Computed properties of SbSAt (P21/m)

SbSAt was derived from BiSAt (P21/m; itself a constructed crystal) by replacing Bi by Sb.

Our DFT code relaxed the cell in r2SCAN, with our DFT code's soft PAW datasets, plane waves to 620 eV, Gaussian smearing of 0.02 eV. A copy was also relaxed with the hybrid HSE06 (VASP) and PBEsol (our DFT code).

Computing times, on virtual CPUs of a shared AMD EPYC server
Method | k-points | One run
r2SCAN (our DFT code) | 3×6×4 | 56 s on 1 CPU
PBEsol (our DFT code) | 3×6×4 | 43 s on 1 CPU
HSE03 (VASP) | 2×4×2 | not given
HSE06 (VASP) | 2×4×2 | not given
One run is the wall time to compute the 6-atom cell from scratch, at fixed geometry with those k-points, plus any analysis of its bands, orbitals and charges, which differs between methods. Semilocal runs correct the energies, forces and stresses of HSE03 (VASP) and HSE06 (VASP) for a coarse k-mesh, and a single run's time leaves them out.

Spin-orbit coupling is left out of the properties listed below, though the crystal holds Sb. The formation energy's elemental references include the S8 molecule. Spin-orbit coupling splits the 6p bands of At by 2 eV or more, so the gaps, masses and densities of states of a method without it are rough. The HSE06 k-mesh is coarse, which can put its gap about 0.05 eV off.

Monoclinic, P21/m (No. 11), with a = 7.240 Å, b = 4.164 Å, c = 7.412 Å, β = 93.7°
S 2e (0.088, 1/4, 0.185)
Sb 2e (0.784, 1/4, 0.008)
At 2e (0.366, 1/4, 0.706)

Property | r2SCAN | HSE06 | PBEsol
Band gap (eV) | 1.36 | 1.73 | 0.93
Formation energy (eV/atom) | −0.428 | −0.438 | −0.358
Volume per atom (Å³) | 37.17 | 38.44 | 34.22
Bulk modulus (GPa) | n/a | n/a | 13
Harmonic-mean electron mass (m_e) | 0.237 | 0.238 | 0.190

In r2SCAN the gap is indirect; the valence edge is mainly S p and At p. HLE16 in the program VASP disagrees on the harmonic-mean electron mass, giving 0.367 m_e. LDA+SOC in the program VASP disagrees on the band gap, giving 0.38 eV. r2SCAN+D3(BJ)+SOC in our DFT code has no result, as it relaxes the crystal to another structure. The machine-learned potential PET-MAD-S 1.6 has no result, as it relaxes the crystal to another structure.

At 0 K, r2SCAN finds no imaginary vibration at the zone centre.